Relaxed structures from a DFT study of a vacancy of Ge in SiGe (F-43m); an ordered alloy

They can include metastable forms, forms that only their symmetry keeps from distorting, and reference structures, such as a clean host or a free molecule. Many lattices were held, and may come from another functional. Learned potentials proposed many of the starting structures, and made any amorphous part.

A supercell with the defect (107 Ge and 108 Si atoms), relaxed in r2SCAN:
215
Lattice="-0.0001 0 -16.6403 16.6402 0 0.0001 0 -16.6402 0" pbc="T T T"
Ge 8.291 -13.908 -16.634
Ge 11.093 -11.113 -16.638
Ge 16.637 -5.544 -16.637
Ge 13.897 -2.741 -16.631
Si 9.696 -1.037 -15.604
Si 12.499 -15.562 -15.524
Si 1.393 -15.252 -15.253
Si 4.148 -12.466 -15.254
Si 9.713 -12.532 -15.271
Si 1.379 -9.701 -15.251
Si 6.947 -9.718 -15.255
Si 12.476 -9.714 -15.256
Si 4.172 -6.934 -15.252
Si 9.711 -6.926 -15.259
Si 15.24 -6.922 -15.254
Si 1.399 -4.172 -15.254
Si 6.945 -4.13 -15.256
Si 12.473 -4.11 -15.269
Si 4.153 -1.386 -15.254
Si 6.866 -15.218 -15.23
Si 15.252 -12.498 -15.249
Si 15.312 -1.414 -15.227
Ge 11.048 -2.576 -14.064
Ge 11.137 -14.037 -14.035
Ge 8.307 -16.61 -13.926
Ge 0.007 -13.867 -13.865
Ge 2.768 -11.084 -13.866
Ge 8.338 -11.118 -13.873
Ge 13.864 -11.107 -13.874
Ge 5.561 -8.322 -13.868
Ge 11.094 -8.319 -13.871
Ge 16.63 -8.315 -13.868
Ge 2.781 -5.554 -13.866
Ge 8.329 -5.524 -13.879
Ge 13.85 -5.523 -13.873
Ge 5.542 -2.771 -13.869
Ge 2.773 0 -13.863
Ge 13.897 -0.01 -13.9
Ge 5.502 -13.842 -13.84
Ge 0.041 -2.796 -13.845
Si 12.479 -12.566 -12.565
Si 9.72 -4.055 -12.586
Si 4.146 -15.253 -12.466
Si 9.717 -15.264 -12.526
Si 15.259 -15.251 -12.491
Si 1.389 -12.476 -12.477
Si 6.935 -12.48 -12.48
Si 4.166 -9.704 -12.48
Si 9.712 -9.716 -12.488
Si 15.247 -9.71 -12.481
Si 1.385 -6.935 -12.479
Si 6.947 -6.924 -12.484
Si 12.476 -6.922 -12.488
Si 4.161 -4.162 -12.478
Si 15.253 -4.16 -12.48
Si 1.399 -1.387 -12.468
Si 6.945 -1.384 -12.51
Si 12.473 -1.372 -12.531
Ge 11.085 -5.49 -11.151
Ge 5.558 -16.636 -11.102
Ge 2.765 -13.867 -11.081
Ge 8.336 -13.872 -11.115
Ge 13.865 -13.875 -11.106
Ge 5.551 -11.092 -11.09
Ge 11.1 -11.142 -11.141
Ge 16.636 -11.094 -11.091
Ge 2.776 -8.32 -11.094
Ge 8.327 -8.321 -11.096
Ge 13.861 -8.318 -11.096
Ge 5.553 -5.547 -11.094
Ge 16.637 -5.549 -11.091
Ge 2.781 -2.774 -11.086
Ge 8.329 -2.761 -11.116
Ge 13.85 -2.767 -11.117
Ge 11.095 -0.001 -11.113
Ge 16.637 -0.003 -11.096
Si 1.375 -15.254 -9.7
Si 6.947 -15.254 -9.717
Si 12.476 -15.256 -9.714
Si 4.164 -12.48 -9.703
Si 9.711 -12.487 -9.715
Si 15.246 -12.482 -9.708
Si 1.388 -9.708 -9.706
Si 6.938 -9.704 -9.705
Si 12.479 -9.726 -9.725
Si 4.163 -6.933 -9.707
Si 9.715 -6.909 -9.732
Si 15.252 -6.936 -9.704
Si 1.385 -4.161 -9.705
Si 6.947 -4.156 -9.717
Si 12.476 -4.152 -9.719
Si 4.173 -1.389 -9.707
Si 9.711 -1.381 -9.715
Si 15.24 -1.386 -9.719
Ge 2.777 -16.637 -8.32
Ge 5.559 -13.868 -8.322
Ge 11.094 -13.872 -8.319
Ge 16.626 -13.87 -8.311
Ge 2.773 -11.097 -8.317
Ge 8.326 -11.096 -8.32
Ge 13.86 -11.098 -8.314
Ge 0 -8.323 -8.318
Ge 5.548 -8.322 -8.318
Ge 11.089 -8.321 -8.319
Ge 2.776 -5.546 -8.32
Ge 8.327 -5.545 -8.319
Ge 13.861 -5.545 -8.323
Ge 5.561 -2.772 -8.318
Ge 11.094 -2.769 -8.321
Ge 16.63 -2.772 -8.325
Ge 8.326 0 -8.32
Ge 13.862 -0.002 -8.32
Si 4.169 -15.253 -6.937
Si 9.71 -15.256 -6.925
Si 15.235 -15.256 -6.918
Si 1.383 -12.482 -6.933
Si 6.945 -12.483 -6.926
Si 12.475 -12.491 -6.919
Si 4.161 -9.709 -6.931
Si 9.715 -9.732 -6.909
Si 15.251 -9.707 -6.933
Si 1.388 -6.934 -6.933
Si 6.938 -6.936 -6.936
Si 12.479 -6.916 -6.915
Si 4.166 -4.16 -6.937
Si 9.712 -4.152 -6.924
Si 15.247 -4.159 -6.93
Si 1.379 -1.389 -6.94
Si 6.947 -1.385 -6.922
Si 12.476 -1.384 -6.926
Ge 2.78 -13.867 -5.554
Ge 2.768 -2.774 -5.556
Ge 8.325 -13.877 -5.528
Ge 13.843 -13.878 -5.512
Ge 11.085 -11.152 -5.488
Ge 5.551 -11.095 -5.546
Ge 16.636 -11.095 -5.545
Ge 2.773 -8.323 -5.544
Ge 8.326 -8.32 -5.545
Ge 13.86 -8.325 -5.542
Ge 5.551 -5.55 -5.548
Ge 11.1 -5.5 -5.498
Ge 16.636 -5.549 -5.547
Ge 8.338 -2.767 -5.523
Ge 13.864 -2.766 -5.533
Ge 5.551 -0.002 -5.543
Ge 11.093 -0.002 -5.527
Ge 16.635 0.001 -5.541
Si 1.399 -15.255 -4.172
Si 4.159 -12.479 -4.162
Si 15.251 -12.483 -4.157
Si 1.383 -9.707 -4.158
Si 6.945 -9.714 -4.157
Si 4.164 -6.937 -4.16
Si 9.712 -6.925 -4.153
Si 15.246 -6.932 -4.158
Si 1.389 -4.164 -4.164
Si 6.935 -4.161 -4.161
Si 4.148 -1.386 -4.175
Si 6.931 -15.254 -4.146
Si 12.466 -15.279 -4.1
Si 9.719 -12.586 -4.055
Si 12.475 -9.721 -4.15
Si 12.479 -4.075 -4.074
Si 9.713 -1.37 -4.108
Si 15.252 -1.391 -4.142
Ge 5.54 -13.867 -2.773
Ge 0.038 -13.848 -2.792
Ge 2.78 -11.087 -2.773
Ge 8.325 -11.113 -2.763
Ge 13.844 -11.128 -2.762
Ge 5.559 -8.318 -2.773
Ge 11.094 -8.322 -2.769
Ge 16.626 -8.329 -2.77
Ge 2.765 -5.56 -2.774
Ge 8.336 -5.526 -2.768
Ge 13.865 -5.535 -2.765
Ge 0.007 -2.775 -2.774
Ge 5.502 -2.8 -2.798
Ge 2.774 -0.001 -2.777
Ge 13.882 -16.637 -2.719
Ge 8.291 -0.007 -2.732
Ge 11.048 -14.063 -2.577
Ge 11.137 -2.606 -2.604
Si 4.153 -15.252 -1.388
Si 15.31 -15.232 -1.409
Si 1.399 -12.468 -1.386
Si 6.931 -12.494 -1.386
Si 12.466 -12.54 -1.361
Si 4.169 -9.704 -1.387
Si 9.71 -9.716 -1.384
Si 15.235 -9.722 -1.384
Si 1.376 -6.941 -1.386
Si 6.947 -6.924 -1.386
Si 12.476 -6.927 -1.384
Si 4.146 -4.174 -1.387
Si 9.718 -4.114 -1.376
Si 15.259 -4.15 -1.389
Si 1.393 -1.387 -1.388
Si 6.866 -1.41 -1.422
Si 9.67 -15.589 -1.05
Si 12.499 -1.116 -1.078
Ge 2.774 -13.863 0.002
Ge 13.883 -13.921 -0.004
Ge 5.551 -11.097 0.001
Ge 16.635 -11.1 -0.001
Ge 2.777 -8.32 -0.003
Ge 8.326 -8.321 0
Ge 13.862 -8.321 0.001
Ge 5.557 -5.538 -0.004
Ge 11.095 -5.528 0.001
Ge 2.773 -2.778 0
Ge 8.307 -2.714 -0.031
Ge 0.013 -0.002 0.002
Ge 5.533 0 0
